Relaxed surfaces of Lu2GaCo3 (P63/mmc)

Miller indices refer to the conventional cell with roughly a = 5.1 Å, c = 8.5 Å. A slab's termination, or an adsorbate's site, needn't be the most stable one. Unless it was free, the lattice is the bulk crystal's, which may come from another functional.

A (0001) slab (24 Co, 8 Ga and 16 Lu atoms, net moment 29.3 μB), relaxed in r2SCAN:
48
Lattice="5.051 0 0 0 8.7487 0 0 0 32.1667" pbc="T T F"
Ga 0 0.029 7.855
Lu 0 2.991 8.214
Lu 2.526 7.239 8.193
Co 2.526 2.943 9.745
Co 1.341 0.79 9.767
Co 3.71 0.79 9.767
Co 1.249 5.102 9.761
Co 3.802 5.102 9.761
Co 0 7.174 9.757
Lu 0 2.915 11.25
Lu 2.526 7.299 11.257
Ga 0 0.002 11.833
Ga 2.526 4.378 11.903
Lu 2.526 1.459 12.429
Lu 0 5.843 12.457
Co 0 1.527 13.979
Co 1.219 3.618 13.982
Co 3.833 3.618 13.982
Co 2.526 5.886 13.982
Co 1.314 7.994 13.975
Co 3.737 7.994 13.975
Lu 2.526 1.46 15.488
Lu 0 5.83 15.515
Ga 0 0 16.071
Ga 2.526 4.375 16.096
Lu 0 2.915 16.678
Lu 2.526 7.293 16.652
Co 1.307 0.757 18.185
Co 3.744 0.757 18.185
Co 2.526 2.848 18.188
Co 1.211 5.129 18.192
Co 3.84 5.129 18.192
Co 0 7.237 18.185
Lu 0 2.916 19.737
Lu 2.526 7.28 19.71
Ga 2.526 4.372 20.334
Ga 0 8.745 20.264
Lu 2.526 1.46 20.917
Lu 0 5.824 20.909
Co 0 1.431 22.422
Co 1.185 3.584 22.399
Co 3.866 3.584 22.399
Co 2.526 5.949 22.41
Co 1.277 8.021 22.406
Co 3.774 8.021 22.406
Lu 2.526 1.383 23.953
Lu 0 5.884 23.974
Ga 2.526 4.345 24.311

A (0001) slab (12 Co, 4 Ga and 8 Lu atoms, net moment 14.3 μB), relaxed in r2SCAN with the first 10 atoms held:
24
Lattice="5.051 0 0 -2.5255 4.3743 0 0 0 31.5796" pbc="T T F"
Lu 2.526 1.458 12.439
Co 0 1.515 13.968
Co -1.214 3.617 13.968
Co 1.214 3.617 13.968
Lu 2.526 1.458 15.496
Ga 0 0 16.083
Lu 0 2.916 16.671
Co 1.312 0.757 18.199
Co 3.739 0.757 18.199
Co 2.526 2.86 18.199
Ga 0 0 7.868
Lu 0 2.916 8.138
Co 1.326 0.766 9.777
Co 3.725 0.766 9.777
Co 2.526 2.843 9.777
Lu 0 2.916 11.239
Ga 0 0 11.849
Lu 0 2.916 19.719
Ga 0 0 20.289
Lu 2.526 1.458 20.92
Co 0 1.488 22.433
Co -1.237 3.631 22.433
Co 1.237 3.631 22.433
Lu 2.526 1.458 23.927

A (10-12) slab (24 Co, 8 Ga and 16 Lu atoms, net moment 30.8 μB), relaxed in r2SCAN:
48
Lattice="5.051 0 0 0 12.1724 0 0 0 27.2359" pbc="T T F"
Lu 0 3.684 7.783
Lu 2.526 10.446 8.316
Co 1.182 0.856 8.409
Co 3.869 0.856 8.409
Co 0 6.269 8.944
Ga 0 8.801 8.925
Ga 2.526 2.86 9.054
Lu 2.526 7.27 9.447
Co 0 11.312 9.566
Co 1.252 4.755 10.088
Co 3.799 4.755 10.088
Lu 0 2.15 10.521
Lu 2.526 0.23 10.712
Co 1.326 9.753 11.034
Co 3.725 9.753 11.034
Lu 0 7.173 11.453
Co 2.526 3.125 11.702
Ga 2.526 5.715 12.071
Ga 0 11.747 12.102
Co 2.526 8.249 12.529
Lu 0 4.25 12.721
Co 1.297 1.599 13.125
Co 3.754 1.599 13.125
Lu 2.526 11.131 13.56
Lu 0 9.263 13.676
Co 1.229 6.623 14.111
Co 3.822 6.623 14.111
Lu 2.526 3.971 14.515
Co 0 12.145 14.707
Ga 2.526 8.647 15.134
Ga 0 2.507 15.165
Co 0 5.096 15.534
Lu 2.526 1.049 15.783
Co 1.199 10.641 16.201
Co 3.852 10.641 16.201
Lu 0 7.991 16.524
Lu 2.526 6.072 16.715
Co 1.273 3.467 17.148
Co 3.778 3.467 17.148
Co 2.526 9.082 17.67
Lu 0 0.951 17.789
Ga 0 5.362 18.181
Co 2.526 1.952 18.292
Ga 2.526 11.593 18.311
Co 1.344 7.366 18.827
Co 3.707 7.366 18.827
Lu 0 9.948 18.92
Lu 2.526 4.537 19.453

A (10-11) slab (36 Co, 12 Ga and 24 Lu atoms, net moment 48 μB), relaxed in r2SCAN:
72
Lattice="5.051 0 0 0 19.054 0 0 0 26.8979" pbc="T T F"
Ga 0 3.916 7.821
Lu 0 17.569 8.025
Lu 2.526 7.733 8.051
Co 2.526 10.731 8.322
Co 0 1.371 8.369
Lu 2.526 2.544 8.48
Lu 0 12.116 8.52
Co 1.331 5.371 9.305
Co 3.72 5.371 9.305
Co 1.187 14.908 9.407
Co 3.864 14.908 9.407
Ga 0 7.532 9.541
Ga 2.526 17.096 9.498
Co 1.266 0.226 9.875
Co 3.785 0.226 9.875
Co 1.244 9.71 9.868
Co 3.807 9.71 9.868
Lu 2.526 12.485 10.4
Lu 0 2.939 10.503
Co 2.526 4.331 11.133
Lu 2.526 7.396 11.118
Co 0 13.821 11.129
Lu 0 16.919 11.082
Ga 0 11.293 11.447
Ga 2.526 1.757 11.487
Lu 0 5.672 11.889
Co 0 8.701 11.923
Lu 2.526 15.187 11.898
Co 2.526 18.233 11.91
Lu 2.526 10.119 12.533
Lu 0 0.549 12.561
Co 1.229 3.279 13.141
Co 3.822 3.279 13.141
Co 1.307 12.803 13.134
Co 3.744 12.803 13.134
Ga 2.526 5.51 13.449
Ga 0 15.037 13.449
Co 1.229 7.741 13.757
Co 3.822 7.741 13.757
Co 1.307 17.271 13.764
Co 3.744 17.271 13.764
Lu 0 10.471 14.337
Lu 2.526 0.901 14.365
Co 0 2.319 14.975
Lu 0 5.348 15.009
Co 2.526 11.841 14.988
Lu 2.526 14.887 15
Ga 2.526 9.263 15.411
Ga 0 18.781 15.45
Lu 2.526 3.624 15.78
Co 2.526 6.689 15.765
Lu 0 13.155 15.816
Co 0 16.253 15.769
Lu 0 8.081 16.395
Lu 2.526 17.589 16.498
Co 1.244 1.31 17.03
Co 3.807 1.31 17.03
Co 1.266 10.794 17.023
Co 3.785 10.794 17.023
Ga 0 3.488 17.357
Ga 2.526 12.978 17.4
Co 1.187 15.166 17.491
Co 3.864 15.166 17.491
Co 1.331 5.649 17.593
Co 3.72 5.649 17.593
Lu 2.526 8.476 18.418
Lu 0 17.958 18.378
Co 0 9.649 18.529
Co 2.526 0.289 18.576
Lu 2.526 3.287 18.847
Lu 0 12.505 18.873
Ga 0 7.104 19.077

A (10-10) slab (18 Co, 6 Ga and 12 Lu atoms, net moment 24.1 μB), relaxed in r2SCAN:
36
Lattice="5.051 0 0 0 8.4634 0 0 0 27.0178" pbc="T T F"
Lu 0 4.678 7.568
Lu 0 8.017 7.568
Co 2.526 6.348 7.826
Co 1.134 2.116 8.62
Co 3.917 2.116 8.62
Ga 2.526 0.054 9.009
Ga 2.526 4.178 9.009
Co 1.184 6.348 9.826
Co 3.867 6.348 9.826
Lu 0 0.552 10.586
Lu 0 3.68 10.586
Co 2.526 2.116 10.698
Lu 2.526 4.821 12.033
Co 0 6.348 11.994
Lu 2.526 7.874 12.033
Co 1.314 2.116 12.789
Co 3.737 2.116 12.789
Ga 0 0 13.509
Ga 0 4.232 13.509
Co 1.314 6.348 14.228
Co 3.737 6.348 14.228
Lu 2.526 0.59 14.985
Co 0 2.116 15.024
Lu 2.526 3.642 14.985
Co 2.526 6.348 16.32
Lu 0 4.783 16.432
Lu 0 7.912 16.432
Co 1.184 2.116 17.192
Co 3.867 2.116 17.192
Ga 2.526 4.286 18.009
Ga 2.526 8.409 18.009
Co 1.134 6.348 18.398
Co 3.917 6.348 18.398
Co 2.526 2.116 19.192
Lu 0 0.446 19.45
Lu 0 3.785 19.45

A (11-22) slab (30 Co, 10 Ga and 20 Lu atoms, net moment 40.1 μB), relaxed in r2SCAN:
60
Lattice="8.7487 0 0 0 9.856 0 0 0 26.0833" pbc="T T F"
Co 2.828 0.476 7.983
Lu 7.273 1.574 8.303
Lu 5.852 6.905 8.314
Ga 4.419 2.344 8.612
Ga 8.671 7.336 8.698
Lu 1.53 2.91 8.844
Lu 2.805 7.761 8.759
Co 3.809 4.742 8.896
Co 0.771 9.666 8.863
Co 4.992 9.691 8.89
Co 7.962 4.846 8.957
Co 5.919 4.099 9.772
Co 7.171 9.088 9.778
Lu 2.894 0.559 10.608
Lu 1.464 5.509 10.586
Ga 8.738 1.069 10.827
Co 8.064 3.502 10.824
Ga 4.368 6.033 10.823
Co 3.602 3.488 10.933
Co 0.76 8.403 10.95
Co 5.077 8.442 10.852
Lu 5.848 1.553 11.136
Lu 7.268 6.486 11.14
Co 1.517 2.867 11.944
Co 2.85 7.785 11.96
Lu 5.832 4.163 12.725
Lu 7.299 9.101 12.735
Co 3.629 2.252 13.024
Ga 0 4.679 13.042
Co 0.737 7.173 13.022
Ga 4.374 9.607 13.042
Co 8.011 2.184 13.061
Co 5.12 7.106 13.059
Lu 1.449 0.257 13.348
Lu 2.917 5.194 13.359
Co 5.899 1.573 14.124
Co 7.231 6.49 14.139
Lu 1.481 2.872 14.943
Lu 2.901 7.805 14.947
Co 7.989 0.955 15.134
Co 3.672 0.916 15.232
Co 5.147 5.87 15.15
Ga 4.381 3.325 15.261
Co 0.684 5.856 15.259
Ga 0.011 8.289 15.257
Lu 7.285 3.849 15.497
Lu 5.854 8.799 15.475
Co 1.578 0.27 16.306
Co 2.829 5.258 16.312
Co 0.787 4.512 17.126
Co 4.94 4.615 17.188
Lu 7.219 6.448 17.239
Co 3.756 9.523 17.193
Co 7.978 9.547 17.221
Lu 5.943 1.597 17.324
Ga 0.078 2.022 17.386
Ga 4.329 7.014 17.471
Lu 2.897 2.452 17.769
Lu 1.476 7.784 17.78
Co 5.921 8.882 18.101

A (10-13) slab (30 Co, 10 Ga and 20 Lu atoms, net moment 38 μB), relaxed in r2SCAN with the first 20 atoms held:
60
Lattice="5.051 0 0 2.5255 15.6154 0 0 0 26.866" pbc="T T F"
Lu 2.526 11.032 11.275
Co 3.739 13.722 11.359
Co 6.363 13.722 11.359
Lu 2.526 0.75 11.473
Co 5.051 4.713 12.133
Ga 2.526 8.263 12.362
Co 5.051 11.813 12.59
Lu 5.051 0.161 13.25
Co 1.312 2.804 13.365
Co 3.739 2.804 13.365
Lu 2.526 5.494 13.449
Ga 5.051 14.233 13.547
Lu 5.051 7.356 13.645
Co 3.837 10.046 13.729
Co 6.265 10.046 13.729
Lu 2.526 12.689 13.844
Co 2.526 1.037 14.504
Ga 5.051 4.587 14.733
Co 2.526 8.137 14.961
Lu 5.051 12.1 15.621
Ga 5.051 0.254 7.696
Co 2.526 3.399 8.191
Lu 5.051 7.636 8.389
Ga 2.526 5.946 8.693
Lu 2.526 12.863 8.682
Lu 5.051 14.978 8.729
Lu 5.051 4.339 8.973
Co 3.749 10.125 8.977
Co 6.353 10.125 8.977
Co 1.254 1.749 9.137
Co 3.797 1.749 9.137
Co 2.526 8.264 9.782
Ga 5.051 12.052 9.894
Co 2.526 15.46 10.284
Lu 2.526 3.87 10.858
Co 1.196 6.466 10.939
Co 3.855 6.466 10.939
Lu 5.051 9.141 11.113
Ga 5.051 2.34 11.225
Lu 5.051 1.797 15.828
Ga 2.526 10.501 15.847
Co 3.748 14.732 15.777
Co 6.354 14.732 15.777
Lu 2.526 3.7 15.973
Co 1.334 6.372 16.155
Co 3.717 6.372 16.155
Lu 5.051 8.959 16.239
Co 2.526 12.999 16.946
Ga 2.526 0.778 17.206
Co 5.051 4.551 17.307
Co 3.771 11.085 17.89
Co 6.331 11.085 17.89
Co 1.241 2.712 18.114
Co 3.81 2.712 18.114
Lu 2.526 8.449 18.116
Lu 5.051 0.044 18.397
Ga 5.051 6.873 18.406
Lu 5.051 13.401 18.411
Lu 2.526 5.172 18.723
Co 5.051 9.451 18.873

A (20-23) slab (42 Co, 14 Ga and 28 Lu atoms, net moment 54.9 μB), relaxed in r2SCAN with the first 36 atoms held:
84
Lattice="5.051 0 0 2.5255 21.4179 0 0 0 27.8212" pbc="T T F"
Co 2.526 4.753 11.626
Co 3.739 15.513 11.559
Co 6.363 15.513 11.559
Ga 2.526 7.353 11.725
Co 2.526 9.953 11.824
Co 3.837 20.61 11.891
Co 6.265 20.61 11.891
Lu 2.526 12.948 12.373
Lu 5.051 5.995 12.518
Ga 5.051 1.328 12.589
Lu 2.526 18.079 12.661
Lu 5.051 11.126 12.806
Co 1.312 3.464 13.287
Co 3.739 3.464 13.287
Co 5.051 14.121 13.354
Ga 5.051 16.722 13.453
Co 1.214 8.561 13.62
Co 3.837 8.561 13.62
Co 5.051 19.322 13.553
Lu 2.526 0.899 14.101
Lu 2.526 15.364 14.246
Ga 2.526 10.697 14.318
Lu 2.526 6.03 14.389
Lu 2.526 20.495 14.534
Co 3.837 12.833 15.016
Co 6.265 12.833 15.016
Co 5.051 2.072 15.083
Ga 5.051 4.673 15.182
Co 5.051 7.273 15.281
Co 3.739 17.93 15.348
Co 6.363 17.93 15.348
Lu 5.051 10.268 15.83
Lu 2.526 3.315 15.975
Ga 5.051 20.066 16.046
Lu 5.051 15.399 16.118
Lu 2.526 8.446 16.263
Lu 5.051 4.831 7.721
Ga 5.051 10.099 8.28
Co 5.051 7.583 8.518
Co 1.185 2.034 8.747
Co 3.866 2.034 8.747
Co 5.051 12.489 8.667
Lu 2.526 8.688 8.886
Lu 5.051 15.61 8.978
Lu 5.051 20.898 9.014
Ga 2.526 4.129 9.073
Lu 2.526 13.494 9.165
Co 1.253 6.188 9.833
Co 3.798 6.188 9.833
Ga 2.526 19.347 9.905
Co 2.526 16.785 10.047
Co 5.051 0.504 10.149
Co 3.742 11.19 10.218
Co 6.36 11.19 10.218
Lu 5.051 3.634 10.621
Lu 5.051 18.148 10.829
Lu 5.051 8.708 10.92
Ga 5.051 13.417 10.888
Lu 2.526 1.763 11.107
Co 1.2 0.799 16.78
Co 3.851 0.799 16.78
Co 2.526 11.444 16.802
Ga 2.526 13.972 16.899
Co 2.526 16.596 16.982
Co 1.265 5.947 17.054
Co 3.786 5.947 17.054
Lu 2.526 19.586 17.506
Lu 5.051 12.659 17.681
Ga 5.051 8.002 17.842
Lu 5.051 3.513 17.984
Lu 5.051 17.714 18.197
Co 1.319 10.137 18.344
Co 3.732 10.137 18.344
Co 2.526 4.592 18.37
Co 5.051 20.866 18.476
Ga 2.526 2.057 18.703
Co 3.807 15.214 18.675
Co 6.295 15.214 18.675
Lu 2.526 7.399 19.2
Lu 5.051 0.541 19.547
Lu 2.526 12.668 19.542
Ga 2.526 17.197 19.575
Co 3.771 19.48 19.898
Co 6.331 19.48 19.898

A (11-23) slab (36 Co, 12 Ga and 24 Lu atoms, net moment 47.8 μB), relaxed in r2SCAN with the first 29 atoms held:
72
Lattice="8.7487 0 0 4.3743 11.3593 0 0 0 26.4936" pbc="T T F"
Co 5.889 3.045 11.347
Lu 2.916 6.743 11.268
Co 9.506 8.757 11.31
Co 5.132 8.692 11.383
Lu 7.291 10.706 11.426
Ga 4.374 11.143 11.817
Lu 5.832 0.221 12.209
Co 3.617 2.17 12.324
Co 7.991 2.235 12.251
Co 7.234 7.882 12.288
Lu 10.207 4.184 12.367
Ga 4.374 4.621 12.758
Lu 7.291 5.059 13.15
Co 1.515 1.36 13.229
Co 5.132 7.073 13.192
Co 9.506 7.007 13.265
Lu 11.665 9.021 13.307
Ga 8.749 9.459 13.699
Co 3.617 0.551 14.133
Lu 5.832 9.896 14.091
Co 7.991 0.485 14.206
Lu 5.832 2.499 14.248
Co 2.86 6.198 14.169
Ga 8.749 2.937 14.64
Lu 2.916 3.374 15.031
Co 5.132 5.323 15.147
Co 9.506 5.388 15.074
Co 10.263 11.035 15.11
Lu 7.291 7.337 15.189
Lu 2.846 2.968 7.723
Co 0.983 0.8 7.939
Ga 8.744 3.136 8.067
Lu 5.954 3.77 8.48
Lu 10.243 7.653 8.567
Co 8.175 5.491 8.704
Co 3.625 5.596 8.827
Co 7.283 11.322 8.797
Ga 4.3 8.07 9.002
Lu 7.172 8.546 9.047
Lu 7.288 0.712 9.324
Co 10.3 4.734 9.501
Co 5.139 10.368 9.516
Co 9.351 10.308 9.638
Ga 4.458 1.531 9.844
Lu 1.444 1.906 10.326
Co 3.687 3.912 10.402
Co 11.588 9.529 10.432
Co 7.981 3.879 10.479
Lu 5.865 6.005 10.538
Ga 8.752 6.412 10.853
Ga 4.396 7.7 15.609
Lu 10.25 8.101 15.903
Co 8.046 10.169 16.041
Co 12.361 10.214 15.958
Lu 1.459 0.795 16.142
Co 7.238 4.582 16.074
Ga 4.446 1.196 16.62
Co 5.003 3.765 16.816
Co 9.509 3.721 16.928
Co 5.93 9.323 16.963
Lu 7.311 1.982 17.098
Lu 2.849 5.539 17.346
Ga 8.702 6.015 17.529
Co 2.903 2.738 17.644
Co 8.136 8.53 17.7
Co 3.584 8.565 17.773
Lu 5.872 6.721 17.978
Lu 10.338 10.407 18.008
Ga 4.39 10.858 18.358
Co 0.967 1.898 18.502
Co 10.259 7.787 18.556
Lu 7.202 10.976 18.755
